Relaxed structures from a DFT study of interstitial H in amorphous In-Zn oxide (In:Zn = 1:3)

They can include metastable forms and reference structures, such as a clean host or a free molecule. Learned potentials proposed many of the starting structures, and made any amorphous part.

A periodic cell (HIn18O81Zn54, charge +1), relaxed in r2SCAN:
154
Lattice="12.4634 0 0 0 12.4634 0 0 0 12.4634" pbc="T T T"
O 10.529 3.362 0.161
O 10.537 6.878 0.185
Zn 7.59 10.903 0.179
O 3.345 3.681 0.302
Zn 7.772 7.566 0.453
Zn 4.322 2.032 0.83
Zn 4.05 5.44 0.8
Zn 11.13 5.042 0.875
In 10.54 9.01 0.944
Zn 7.16 4.525 0.968
O 6.175 11.913 0.954
O 0.74 1.872 1.073
Zn 1.593 3.778 1.199
Zn 2.944 8.237 1.158
O 4.928 8.812 1.232
Zn 0.771 10.413 1.226
O 0.139 8.425 1.327
Zn 10.029 12.062 1.259
Zn 9.116 2.711 1.357
In 4.352 11.012 1.397
O 3.258 0.469 1.51
O 8.933 10.353 1.512
O 2.595 6.431 1.632
O 5.77 2.613 1.898
O 5.706 5.578 1.893
O 2.496 9.99 1.905
Zn 6.753 0.957 1.985
O 8.789 0.956 2.037
O 11.585 11.043 1.981
O 8.637 4.382 2.217
O 7.8 7.56 2.338
O 11.358 5.699 2.711
In 5.732 7.575 2.818
Zn 0.311 1.616 2.969
In 9.275 6.159 3.042
O 10.191 8.25 2.951
O 1.253 3.408 3.141
Zn 5.455 4.075 3.121
In 12.179 7.737 3.414
Zn 2.985 0.476 3.482
In 8.549 9.454 3.537
Zn 2.906 6.456 3.556
O 4.123 11.323 3.642
O 11.062 1.083 3.893
Zn 0.157 4.796 3.884
O 6.476 9.527 3.894
O 6.735 0.597 3.993
O 3.876 8.151 3.988
In 11.618 11.388 4.049
O 3.88 4.881 4.096
In 2.651 9.868 4.078
O 1.135 0.203 4.177
In 8.857 0.676 4.152
O 0.507 9.595 4.233
O 1.17 6.469 4.379
Zn 5.887 11.34 4.443
Zn 2.652 3.475 4.491
O 9.424 11.155 4.506
O 3.616 1.757 4.812
O 6.198 3.714 4.907
O 6.13 6.839 4.858
Zn 5.62 1.854 4.952
O 8.796 5.551 5.036
Zn 5.402 8.658 5.321
O 11.717 4.015 5.442
O 11.318 7.236 5.359
Zn 10.949 2.224 5.491
Zn 8 3.821 5.505
Zn 5.122 5.328 5.539
O 9.015 2.145 5.667
Zn 10.575 5.483 5.801
O 8.636 8.684 5.809
Zn 7.702 6.942 5.985
Zn 0.67 0.468 6.075
Zn 0.663 7.01 6.21
O 2.472 10.026 6.246
O 11.85 11.44 6.206
Zn 0.513 9.875 6.258
O 6.285 11.215 6.333
O 2.133 3.619 6.41
O 5.374 1.729 6.934
In 8.137 10.474 6.879
In 3.222 1.863 6.978
O 11.992 1.73 7.137
Zn 0.262 3.539 7.055
In 10.335 8.14 7.091
O 4.927 8.505 7.115
Zn 3.033 8.487 7.417
O 12.371 8.516 7.42
O 4.767 5.283 7.463
O 7.744 3.632 7.587
O 10.34 6.078 7.629
O 2.04 6.841 7.571
O 1.855 0.445 7.677
Zn 8.672 1.883 7.747
Zn 5.633 12.446 7.662
O 8.793 12.41 7.726
Zn 10.723 11.682 7.795
O 7.438 6.614 7.91
Zn 2.587 11.136 7.959
In 2.671 4.902 8.112
O 9.859 9.915 8.11
In 5.706 3.468 8.155
Zn 5.587 6.96 8.201
Zn 8.691 5.176 8.363
Zn 5.355 9.727 8.603
O 3.632 2.995 8.691
O 0.52 4.392 8.74
O 4.354 11.418 8.712
O 7.217 10.158 8.861
Zn 0.319 1.217 8.975
Zn 11.506 5.611 9.143
H 8.335 7.388 9.067
Zn 0.812 8.151 9.075
O 2.113 9.577 9.059
Zn 7.61 12.061 9.363
O 11.488 12.288 9.468
O 6.153 0.786 9.678
O 9.096 7.653 9.657
O 4.763 8.059 9.67
O 8.874 1.978 9.773
O 9.827 4.874 9.949
O 5.798 3.762 10.246
O 2.787 5.054 10.237
O 12.405 6.958 10.2
In 8.993 9.646 10.161
Zn 9.873 0.539 10.528
Zn 4.652 12.264 10.528
Zn 3.339 6.837 10.627
O 0.783 2.065 10.712
Zn 3.799 3.273 10.699
Zn 1.039 4.108 10.654
Zn 6.96 2.143 10.764
Zn 2.456 9.972 10.935
Zn 6.193 5.408 11.043
O 8.544 11.567 10.988
Zn 9.3 3.441 11.059
Zn 9.524 6.415 11.094
Zn 11.81 11.258 11.143
O 3.793 1.341 11.387
O 10.753 9.672 11.427
In 5.335 8.695 11.607
O 4.235 10.597 11.597
O 2.282 8.123 11.695
O 4.883 6.542 11.829
O 7.398 9.067 11.786
O 1.2 11.258 11.865
O 7.762 5.914 11.973
O 10.901 0.33 12.158
In 1.946 0.764 12.219
Zn 11.818 2.035 12.169
In 0.442 7.051 12.205
O 7.758 2.986 12.267
O 0.502 4.917 12.411

A periodic cell (HIn18O81Zn54, charge +1), relaxed in HSE06:
154
Lattice="12.4634 0 0 0 12.4634 0 0 0 12.4634" pbc="T T T"
O 10.531 3.359 0.153
O 10.541 6.887 0.175
Zn 7.583 10.887 0.188
O 3.356 3.678 0.3
Zn 7.758 7.581 0.465
Zn 4.299 2.021 0.846
Zn 4.069 5.436 0.81
Zn 11.12 5.046 0.878
In 10.548 9.012 0.945
Zn 7.211 4.587 0.964
O 6.169 11.882 0.984
O 0.759 1.882 1.068
Zn 2.948 8.217 1.15
Zn 1.6 3.8 1.191
O 4.936 8.793 1.235
Zn 0.783 10.401 1.227
Zn 9.1 2.713 1.339
O 0.132 8.416 1.32
Zn 10.034 12.061 1.265
In 4.345 10.996 1.399
O 3.245 0.438 1.509
O 8.945 10.34 1.502
O 2.621 6.417 1.644
O 5.728 5.577 1.901
O 2.506 9.97 1.909
Zn 6.749 0.925 2.019
O 8.79 0.962 2.047
O 5.729 2.551 1.952
O 11.6 11.048 1.979
O 8.679 4.406 2.203
O 7.804 7.554 2.348
O 11.35 5.715 2.714
In 5.746 7.576 2.827
O 10.189 8.255 2.946
Zn 0.322 1.634 2.967
O 1.252 3.427 3.14
Zn 5.467 4.065 3.113
In 9.281 6.171 3.054
In 12.171 7.746 3.408
Zn 2.993 0.452 3.494
In 8.562 9.47 3.529
Zn 2.91 6.445 3.563
O 4.126 11.298 3.65
O 11.071 1.1 3.893
Zn 0.149 4.81 3.883
O 6.502 9.519 3.902
O 6.759 0.579 4.029
O 3.887 8.145 3.987
In 11.635 11.408 4.033
O 3.887 4.87 4.094
In 2.659 9.846 4.071
O 1.131 0.213 4.171
In 8.874 0.675 4.152
O 0.518 9.6 4.21
O 1.163 6.49 4.364
O 9.464 11.166 4.437
Zn 2.659 3.465 4.487
Zn 5.899 11.325 4.455
O 3.615 1.747 4.822
O 6.205 3.706 4.906
O 6.134 6.842 4.862
Zn 5.622 1.85 4.956
O 8.796 5.552 5.033
O 11.315 7.249 5.346
Zn 5.396 8.647 5.323
Zn 10.949 2.243 5.487
Zn 8.002 3.814 5.512
O 11.714 4.037 5.45
Zn 5.13 5.319 5.527
O 9.019 2.136 5.666
Zn 10.57 5.503 5.804
O 8.639 8.706 5.825
Zn 7.712 6.952 5.984
Zn 0.664 0.465 6.076
Zn 0.667 7.016 6.196
Zn 0.514 9.885 6.227
O 2.469 10.019 6.233
O 11.843 11.441 6.191
O 2.141 3.62 6.413
O 6.285 11.203 6.354
O 5.363 1.733 6.945
In 8.105 10.447 6.935
In 3.224 1.874 6.978
Zn 0.271 3.539 7.05
O 11.998 1.738 7.13
In 10.344 8.159 7.067
O 4.916 8.513 7.12
Zn 3.02 8.488 7.42
O 12.371 8.527 7.39
O 4.761 5.279 7.455
O 7.737 3.628 7.593
O 10.328 6.114 7.624
O 2.039 6.833 7.561
O 1.871 0.451 7.659
Zn 5.629 12.449 7.671
O 8.779 12.393 7.737
Zn 8.665 1.873 7.752
Zn 10.712 11.666 7.79
O 7.428 6.622 7.909
Zn 2.597 11.137 7.943
In 5.699 3.478 8.142
In 2.667 4.902 8.109
O 9.851 9.9 8.122
Zn 5.574 6.964 8.181
Zn 8.682 5.191 8.358
Zn 5.344 9.723 8.619
O 3.634 3.005 8.679
O 0.512 4.405 8.732
O 4.351 11.417 8.717
O 7.21 10.149 8.89
Zn 0.316 1.21 8.972
Zn 11.496 5.622 9.13
H 8.317 7.401 9.074
Zn 0.79 8.17 9.055
O 2.105 9.583 9.055
Zn 7.613 12.05 9.389
O 11.487 12.28 9.46
O 6.158 0.772 9.69
O 9.059 7.662 9.679
O 4.763 8.053 9.682
O 8.874 1.971 9.784
O 9.819 4.88 9.941
O 5.803 3.769 10.223
O 2.783 5.05 10.223
O 12.387 6.979 10.187
In 8.999 9.642 10.176
Zn 9.877 0.523 10.525
Zn 4.645 12.261 10.531
Zn 1.035 4.112 10.646
Zn 3.334 6.827 10.639
O 0.783 2.063 10.71
Zn 6.966 2.161 10.748
Zn 3.804 3.265 10.692
Zn 2.456 9.96 10.937
Zn 6.193 5.412 11.032
O 8.555 11.549 10.998
Zn 9.306 3.442 11.055
Zn 9.517 6.416 11.091
Zn 11.812 11.265 11.15
O 3.776 1.331 11.39
O 10.753 9.675 11.436
In 5.328 8.687 11.612
O 4.236 10.579 11.604
O 2.26 8.109 11.695
O 4.884 6.537 11.828
O 7.375 9.066 11.792
O 1.205 11.264 11.867
O 7.754 5.939 11.966
O 10.9 0.334 12.158
In 1.943 0.76 12.223
Zn 11.827 2.033 12.179
In 0.407 7.062 12.181
O 7.745 3.017 12.266
O 0.496 4.94 12.406

A periodic cell (In18O81Zn54), relaxed in r2SCAN:
153
Lattice="12.4634 0 0 0 12.4634 0 0 0 12.4634" pbc="T T T"
O 10.504 3.375 0.178
Zn 7.635 10.844 0.165
O 3.322 3.652 0.296
O 10.084 6.91 0.329
Zn 8.018 7.478 0.425
Zn 4.323 2.01 0.819
Zn 11.058 5.124 0.79
Zn 4.04 5.409 0.756
Zn 7.182 4.611 0.866
In 10.566 8.989 0.939
O 6.219 11.867 0.953
O 0.723 1.81 1.085
Zn 1.576 3.677 1.211
Zn 3.083 8.273 1.187
O 4.998 8.822 1.222
Zn 0.779 10.357 1.206
O 0.139 8.341 1.316
Zn 10.048 12.041 1.273
Zn 9.073 2.715 1.362
In 4.381 11.01 1.4
O 3.26 0.439 1.503
O 2.53 6.456 1.517
O 8.959 10.348 1.535
O 5.687 5.556 1.848
O 2.508 9.987 1.911
Zn 6.768 0.915 1.992
O 8.803 0.952 2.049
O 5.71 2.516 1.977
O 11.617 11.015 1.993
O 8.58 4.396 2.182
O 7.808 7.556 2.33
O 11.366 5.697 2.659
In 5.768 7.555 2.781
Zn 0.31 1.568 2.988
In 9.287 6.157 2.988
O 10.205 8.257 2.972
O 1.25 3.365 3.146
Zn 5.505 4.067 3.096
Zn 3 0.465 3.479
Zn 2.863 6.443 3.506
In 12.161 7.721 3.463
In 8.557 9.432 3.558
O 4.124 11.3 3.659
Zn 0.141 4.772 3.843
O 11.073 1.045 3.913
O 3.84 8.136 3.904
O 6.479 9.511 3.912
O 6.741 0.565 4.009
O 3.87 4.88 4.025
In 2.622 9.869 4.101
In 11.617 11.353 4.069
O 1.157 0.167 4.183
In 8.859 0.666 4.164
O 0.491 9.572 4.263
O 1.155 6.434 4.373
Zn 2.661 3.471 4.485
O 9.414 11.142 4.533
Zn 5.887 11.318 4.473
O 3.623 1.749 4.805
O 6.099 6.821 4.8
Zn 5.628 1.85 4.934
O 6.196 3.718 4.91
O 8.816 5.53 4.974
Zn 5.357 8.618 5.286
O 11.716 4.001 5.407
O 11.323 7.264 5.424
Zn 10.941 2.218 5.498
Zn 7.999 3.84 5.549
Zn 5.089 5.324 5.506
O 9.011 2.153 5.648
Zn 10.579 5.499 5.762
O 8.657 8.649 5.849
Zn 7.714 6.932 5.884
Zn 0.681 0.444 6.08
O 11.865 11.427 6.216
Zn 0.594 6.972 6.269
Zn 0.417 9.783 6.314
O 2.398 9.986 6.266
O 2.125 3.598 6.395
O 6.285 11.207 6.361
O 5.376 1.732 6.926
In 8.162 10.469 6.855
In 3.224 1.849 6.97
Zn 0.242 3.559 7.036
O 12.006 1.727 7.13
O 4.868 8.487 7.079
O 4.719 5.279 7.426
In 10.226 8.038 7.386
Zn 2.977 8.455 7.442
O 7.771 3.63 7.615
O 10.446 5.913 7.629
O 2.008 6.801 7.56
O 12.298 8.48 7.556
O 1.863 0.433 7.686
O 7.374 6.451 7.721
O 8.777 12.447 7.72
Zn 5.65 12.457 7.686
Zn 8.649 1.897 7.778
Zn 10.722 11.735 7.793
Zn 2.57 11.107 7.956
In 5.718 3.503 8.105
In 2.658 4.879 8.108
Zn 5.629 6.967 8.145
O 9.86 10.006 8.081
Zn 8.711 5.284 8.424
Zn 5.369 9.723 8.537
O 3.628 2.986 8.678
O 4.341 11.399 8.698
O 0.543 4.348 8.752
O 7.22 10.122 8.844
Zn 0.327 1.236 8.976
O 2.096 9.544 9.079
Zn 11.561 5.603 9.223
Zn 0.736 8.155 9.208
Zn 7.635 12.002 9.358
O 9.455 7.684 9.458
O 11.497 12.317 9.477
O 4.826 8.038 9.641
O 6.171 0.734 9.672
O 8.867 1.973 9.82
O 9.866 4.868 9.988
In 9.025 9.557 10.125
O 5.781 3.727 10.208
O 2.8 5.056 10.248
O 0.072 6.866 10.391
Zn 9.861 0.517 10.548
Zn 3.409 6.849 10.536
Zn 4.675 12.23 10.525
O 0.788 2.057 10.737
Zn 6.963 2.127 10.736
Zn 3.805 3.235 10.671
Zn 1.059 4.092 10.667
Zn 6.156 5.403 10.95
Zn 2.516 9.985 10.927
Zn 9.542 6.531 10.952
O 8.576 11.502 10.97
Zn 9.258 3.469 11.083
Zn 11.817 11.262 11.137
O 3.799 1.314 11.383
O 10.792 9.684 11.45
In 5.424 8.653 11.594
O 4.298 10.573 11.595
O 2.453 8.155 11.701
O 7.734 5.888 11.824
O 4.881 6.525 11.812
O 7.479 8.996 11.777
O 1.221 11.234 11.857
O 10.903 0.328 12.173
In 1.943 0.738 12.214
Zn 11.795 2.047 12.188
O 7.708 2.97 12.279
In 0.84 6.925 12.367
O 0.479 4.84 12.455

A periodic cell (HIn18O81Zn54, net moment 1 μB), relaxed in r2SCAN:
154
Lattice="12.4634 0 0 0 12.4634 0 0 0 12.4634" pbc="T T T"
O 10.472 3.399 0.07
O 10.621 6.803 0.222
O 3.314 3.672 0.358
Zn 7.671 7.872 0.381
Zn 4.335 2.055 0.817
Zn 7.193 4.822 0.828
Zn 11.145 4.969 0.925
In 10.558 9.084 0.949
Zn 4.035 5.38 0.954
O 6.16 11.859 0.954
O 0.685 1.942 1.113
O 4.799 8.791 1.216
Zn 9.963 12.115 1.221
Zn 8.993 2.786 1.262
Zn 1.604 3.849 1.307
Zn 2.838 8.192 1.258
Zn 0.737 10.457 1.261
O 0.137 8.455 1.379
O 8.902 10.404 1.381
In 4.311 10.993 1.381
O 3.273 0.505 1.567
O 2.548 6.386 1.746
O 5.764 2.55 1.916
O 5.713 5.61 1.937
O 2.449 9.998 1.919
Zn 6.711 0.904 1.978
O 8.748 1.025 1.986
O 11.53 11.101 1.97
O 8.669 4.51 2.075
O 7.797 7.594 2.249
O 11.42 5.688 2.741
In 5.716 7.635 2.8
O 10.203 8.298 2.923
Zn 0.336 1.69 3.023
In 9.318 6.236 2.953
Zn 5.512 4.026 3.085
O 1.351 3.398 3.251
In 12.197 7.734 3.426
In 8.534 9.5 3.437
Zn 3.071 0.53 3.593
O 6.467 9.539 3.644
O 4.087 11.312 3.624
Zn 2.945 6.412 3.663
O 11.046 1.119 3.88
O 6.737 0.601 4.008
Zn 0.233 4.784 3.985
O 3.848 8.18 4.046
In 11.628 11.465 4.034
In 8.849 0.758 4.091
O 3.888 4.775 4.071
In 2.614 9.879 4.097
O 1.175 0.272 4.175
O 0.466 9.642 4.222
Zn 5.902 11.343 4.258
O 1.189 6.503 4.431
O 9.353 11.216 4.503
Zn 2.755 3.335 4.726
O 6.251 3.73 4.876
O 8.8 5.641 4.937
O 6.077 6.95 4.866
O 3.728 1.61 5.151
Zn 5.757 1.854 5.151
Zn 5.442 8.821 5.342
O 11.61 4.011 5.433
Zn 5.156 5.332 5.437
O 11.336 7.256 5.352
Zn 10.88 2.218 5.523
Zn 8.039 3.933 5.503
O 8.941 2.19 5.627
O 8.714 8.754 5.675
Zn 10.542 5.519 5.787
Zn 7.738 7.057 5.831
Zn 0.787 0.555 6.072
O 6.206 10.718 6.051
O 11.881 11.534 6.147
Zn 0.426 9.902 6.245
O 1.91 3.885 6.346
Zn 0.664 6.97 6.255
O 2.392 10.059 6.272
In 8.221 10.61 6.646
In 10.333 8.185 7.035
O 5.892 1.704 7.111
O 11.923 1.677 7.13
Zn 0.176 3.516 7.063
O 4.803 8.624 7.19
O 4.704 5.27 7.348
In 3.838 1.167 7.398
Zn 2.934 8.481 7.358
O 12.38 8.525 7.43
O 8.729 0.008 7.646
O 7.796 3.863 7.55
O 10.33 6.152 7.613
Zn 10.709 11.987 7.648
O 1.814 0.462 7.734
Zn 8.351 1.93 7.684
O 2.013 6.817 7.672
O 7.404 6.851 7.737
Zn 5.362 10.447 7.799
Zn 5.443 6.954 7.932
O 9.979 10.071 7.912
In 2.643 4.777 8.04
In 5.758 3.563 8.104
Zn 2.385 11.099 8.061
Zn 8.614 5.46 8.377
O 4.187 11.788 8.518
O 3.714 2.891 8.57
O 7.152 10.161 8.563
O 0.343 4.298 8.805
Zn 0.338 1.238 8.965
Zn 0.85 8.063 9.056
O 2.13 9.527 9.128
Zn 11.42 5.61 9.171
Zn 7.347 8.333 9.244
Zn 7.5 11.971 9.27
O 11.415 12.326 9.451
O 8.782 2.094 9.722
O 9.187 7.957 9.696
O 5.65 7.521 9.794
O 9.677 5.13 10.008
In 9.771 9.881 10.008
O 6.27 0.622 10.14
O 5.773 3.908 10.196
O 2.704 4.831 10.167
O 12.413 6.919 10.199
Zn 9.766 0.649 10.449
Zn 4.625 12.226 10.507
Zn 3.857 3.218 10.619
O 0.747 2.001 10.749
Zn 0.921 4.026 10.673
Zn 6.884 2.233 10.825
Zn 6.005 5.756 10.779
O 8.683 11.458 10.814
Zn 9.218 3.578 10.973
Zn 2.886 6.471 10.997
Zn 2.307 9.977 11.007
Zn 9.391 6.67 11.149
Zn 11.928 11.548 11.209
O 3.779 1.363 11.375
O 11.233 9.746 11.492
O 4.123 10.565 11.53
In 5.058 8.607 11.554
O 2.183 8.097 11.743
O 7.039 9.216 11.663
O 7.563 6.173 11.888
O 4.568 6.509 11.899
H 9.154 8.283 12.031
O 1.248 11.37 11.955
O 10.782 0.423 12.117
Zn 11.778 2.078 12.201
O 7.705 3.19 12.233
In 0.276 7.083 12.227
In 1.969 0.877 12.303
O 0.528 4.927 12.429
Zn 7.526 10.941 12.422

A periodic cell (HIn18O81Zn54, net moment 1 μB), relaxed in HSE06:
154
Lattice="12.4634 0 0 0 12.4634 0 0 0 12.4634" pbc="T T T"
O 10.544 3.464 0.033
Zn 7.596 10.947 0.047
O 10.492 6.955 0.22
O 3.323 3.703 0.378
Zn 7.486 7.44 0.632
Zn 4.339 2.098 0.841
Zn 7.138 4.524 0.886
Zn 11.177 5.069 0.873
Zn 4.098 5.392 0.972
In 10.557 9.074 0.997
O 6.189 11.863 0.979
O 0.723 1.987 1.094
Zn 2.832 8.174 1.222
O 4.825 8.763 1.211
Zn 9.137 2.779 1.255
Zn 1.607 3.944 1.29
Zn 0.762 10.443 1.26
Zn 10.018 12.123 1.258
O 0.145 8.446 1.373
O 8.956 10.39 1.412
In 4.337 10.992 1.373
O 3.322 0.531 1.566
O 2.601 6.372 1.749
O 5.866 2.693 1.795
Zn 6.748 0.977 1.934
O 2.488 9.987 1.894
O 8.79 1.03 1.995
O 5.757 5.654 1.958
O 11.575 11.122 1.987
O 8.686 4.461 2.104
O 7.813 7.551 2.449
O 11.419 5.696 2.714
In 5.684 7.661 2.885
Zn 0.351 1.723 3.007
In 9.344 6.175 3.001
O 10.225 8.3 2.956
Zn 5.516 4.059 3.115
O 1.341 3.439 3.243
In 12.22 7.732 3.4
In 8.546 9.488 3.452
Zn 3.07 0.521 3.6
O 6.48 9.556 3.641
O 4.093 11.313 3.6
Zn 2.956 6.402 3.656
O 11.051 1.127 3.877
O 6.729 0.643 3.962
Zn 0.198 4.793 3.993
In 11.657 11.493 4.03
In 8.847 0.75 4.087
O 3.903 4.777 4.097
O 3.857 8.18 4.068
In 2.644 9.872 4.067
O 1.168 0.296 4.171
O 0.503 9.647 4.185
Zn 5.921 11.364 4.215
O 1.201 6.504 4.4
O 9.33 11.22 4.527
Zn 2.731 3.357 4.733
O 6.244 3.727 4.89
O 6.054 6.97 4.933
O 8.805 5.603 4.971
O 3.711 1.626 5.15
Zn 5.744 1.848 5.159
O 11.361 7.183 5.297
Zn 5.448 8.853 5.385
Zn 10.888 2.215 5.523
Zn 8.035 3.885 5.501
O 11.598 4.016 5.46
Zn 5.158 5.33 5.473
O 8.948 2.151 5.638
O 8.71 8.765 5.662
Zn 7.753 7.047 5.811
Zn 10.529 5.504 5.857
O 6.198 10.735 6.02
Zn 0.775 0.57 6.074
O 11.88 11.523 6.141
Zn 0.733 6.952 6.219
Zn 0.511 9.944 6.186
O 2.458 10.084 6.249
O 1.905 3.937 6.36
In 8.209 10.624 6.61
In 10.42 8.237 6.85
O 5.865 1.69 7.111
O 11.93 1.692 7.144
Zn 0.186 3.521 7.088
O 4.825 8.633 7.241
O 12.443 8.528 7.307
In 3.816 1.183 7.382
O 4.724 5.264 7.39
Zn 2.952 8.515 7.375
O 7.791 3.824 7.547
O 10.269 6.284 7.625
O 8.766 12.412 7.648
O 1.81 0.468 7.725
Zn 8.415 1.896 7.687
O 2.042 6.835 7.69
O 7.409 6.837 7.725
Zn 10.718 11.902 7.659
Zn 5.351 10.496 7.771
In 2.659 4.795 8.047
Zn 5.423 6.952 7.98
O 9.973 9.953 7.959
In 5.76 3.533 8.101
Zn 2.399 11.117 8.052
Zn 8.605 5.412 8.33
O 3.713 2.898 8.548
O 7.141 10.17 8.501
O 4.183 11.822 8.513
O 0.312 4.383 8.8
Zn 0.324 1.187 8.968
Zn 0.844 8.09 8.987
Zn 7.388 8.331 8.995
Zn 11.387 5.669 9.139
O 2.123 9.55 9.119
Zn 7.553 11.912 9.289
O 11.424 12.23 9.465
O 8.846 2.038 9.69
O 5.753 7.538 9.835
O 9.653 5.113 9.959
In 9.932 9.852 10.028
O 12.185 7.135 10.119
O 6.32 0.553 10.156
O 5.799 3.864 10.189
O 2.694 4.806 10.163
O 8.786 8.2 10.313
Zn 9.772 0.572 10.463
Zn 4.633 12.239 10.491
Zn 3.864 3.201 10.592
Zn 0.9 4.021 10.646
O 0.745 2.002 10.727
Zn 6.929 2.187 10.781
Zn 6.007 5.724 10.773
O 8.705 11.356 10.842
Zn 9.271 3.531 10.936
Zn 2.344 9.972 11.001
Zn 2.835 6.4 11.092
Zn 9.318 6.55 11.185
H 7.769 8.767 11.259
Zn 11.974 11.557 11.266
O 3.793 1.37 11.373
O 4.188 10.518 11.511
In 5.071 8.573 11.556
O 11.291 9.734 11.568
O 2.139 8.079 11.717
O 4.569 6.502 11.873
O 7.545 5.966 11.956
O 7.122 9.038 12
O 1.306 11.39 11.964
O 10.8 0.434 12.125
In 0.158 7.22 12.112
Zn 11.805 2.084 12.198
O 7.817 3.037 12.209
In 1.999 0.9 12.312
O 0.532 5.068 12.355

A periodic cell (HIn18O81Zn54, charge -1), relaxed in r2SCAN:
154
Lattice="12.4634 0 0 0 12.4634 0 0 0 12.4634" pbc="T T T"
O 10.465 3.38 0.09
O 10.645 6.714 0.178
Zn 7.763 7.924 0.301
O 3.326 3.664 0.363
Zn 4.351 2.053 0.82
Zn 7.202 4.876 0.789
Zn 11.171 4.956 0.916
In 10.504 9.094 0.91
Zn 4.026 5.379 0.966
O 6.14 11.853 0.951
O 0.685 1.942 1.116
O 4.762 8.794 1.228
Zn 0.706 10.451 1.241
Zn 9.968 12.149 1.231
Zn 8.965 2.813 1.274
Zn 1.611 3.844 1.306
Zn 2.805 8.194 1.272
O 0.097 8.461 1.374
In 4.289 10.992 1.378
O 8.877 10.505 1.457
O 3.271 0.513 1.574
O 2.544 6.385 1.761
O 5.714 5.612 1.925
O 2.419 10.003 1.925
Zn 6.715 0.879 1.985
O 8.743 1.057 2.003
O 5.757 2.52 1.952
O 11.53 11.127 1.979
O 8.611 4.518 2.094
O 7.783 7.617 2.206
O 11.402 5.685 2.751
In 5.729 7.642 2.774
In 9.297 6.255 2.915
O 10.185 8.309 2.909
Zn 0.337 1.685 3.025
Zn 5.554 4.037 3.076
O 1.356 3.396 3.251
In 12.173 7.741 3.416
In 8.527 9.524 3.429
Zn 3.072 0.536 3.595
O 4.075 11.311 3.628
Zn 2.945 6.419 3.676
O 6.461 9.54 3.652
O 11.051 1.12 3.888
O 6.738 0.59 4.019
Zn 0.236 4.79 3.969
In 11.619 11.462 4.043
In 8.85 0.751 4.098
O 3.901 4.78 4.056
O 3.837 8.187 4.056
In 2.597 9.882 4.099
O 1.179 0.272 4.181
O 0.451 9.643 4.232
Zn 5.891 11.339 4.266
O 1.178 6.515 4.424
O 9.356 11.217 4.534
Zn 2.773 3.34 4.712
O 6.079 6.951 4.848
O 6.259 3.732 4.878
O 8.795 5.647 4.916
Zn 5.764 1.856 5.148
O 3.736 1.613 5.152
Zn 5.433 8.817 5.331
O 11.606 4.018 5.415
Zn 5.16 5.338 5.427
O 11.326 7.287 5.358
Zn 10.876 2.224 5.529
Zn 8.05 3.938 5.503
O 8.94 2.185 5.63
Zn 10.543 5.54 5.745
O 8.714 8.753 5.695
Zn 7.736 7.057 5.828
Zn 0.787 0.553 6.075
O 6.201 10.722 6.059
Zn 0.645 6.981 6.25
O 11.877 11.537 6.162
O 1.929 3.916 6.322
Zn 0.406 9.894 6.253
O 2.375 10.063 6.278
In 8.212 10.593 6.673
Zn 0.196 3.537 7.025
O 5.902 1.705 7.113
O 11.951 1.703 7.112
In 10.308 8.168 7.085
O 4.794 8.619 7.176
O 4.708 5.277 7.338
Zn 2.929 8.478 7.346
In 3.85 1.161 7.401
O 12.363 8.528 7.448
O 7.799 3.847 7.545
O 10.352 6.121 7.593
O 1.824 0.467 7.733
Zn 8.325 1.905 7.688
O 2.006 6.82 7.654
O 7.414 6.835 7.732
Zn 10.7 11.944 7.675
O 8.724 12.453 7.662
Zn 5.354 10.434 7.803
Zn 5.468 6.963 7.923
In 2.648 4.784 8.034
O 9.972 10.057 7.967
In 5.762 3.575 8.094
Zn 2.382 11.102 8.068
Zn 8.625 5.452 8.368
O 4.188 11.785 8.524
O 3.72 2.892 8.56
O 7.132 10.137 8.569
O 0.384 4.269 8.789
Zn 0.343 1.277 8.951
Zn 11.442 5.568 9.147
Zn 0.853 8.064 9.057
O 2.128 9.529 9.133
Zn 7.517 11.914 9.312
Zn 7.338 8.343 9.353
O 11.437 12.37 9.438
O 8.766 2.061 9.731
O 9.198 7.899 9.67
O 5.618 7.505 9.787
O 9.711 5.047 9.956
In 9.812 9.788 10.082
O 6.29 0.582 10.172
O 5.779 3.904 10.189
O 2.725 4.83 10.16
O 12.452 6.87 10.173
Zn 9.763 0.616 10.444
Zn 4.633 12.208 10.527
Zn 3.871 3.217 10.615
Zn 0.942 4.029 10.674
O 0.759 2.009 10.752
Zn 6.887 2.221 10.82
Zn 6.003 5.761 10.776
O 8.725 11.403 10.83
Zn 9.225 3.547 10.977
Zn 2.867 6.463 11.014
Zn 2.275 9.98 11.015
Zn 9.446 6.597 11.12
Zn 11.949 11.567 11.176
O 3.794 1.367 11.375
O 11.373 9.738 11.459
O 4.085 10.57 11.543
In 5.018 8.598 11.566
O 6.959 9.24 11.594
O 7.588 6.198 11.842
O 2.168 8.095 11.751
O 4.557 6.498 11.905
O 1.257 11.396 11.962
O 10.79 0.42 12.111
Zn 11.78 2.074 12.2
O 7.693 3.203 12.227
In 0.24 7.09 12.211
H 9.197 8.562 12.169
In 1.98 0.89 12.305
O 0.566 4.917 12.424
Zn 7.522 10.899 12.445
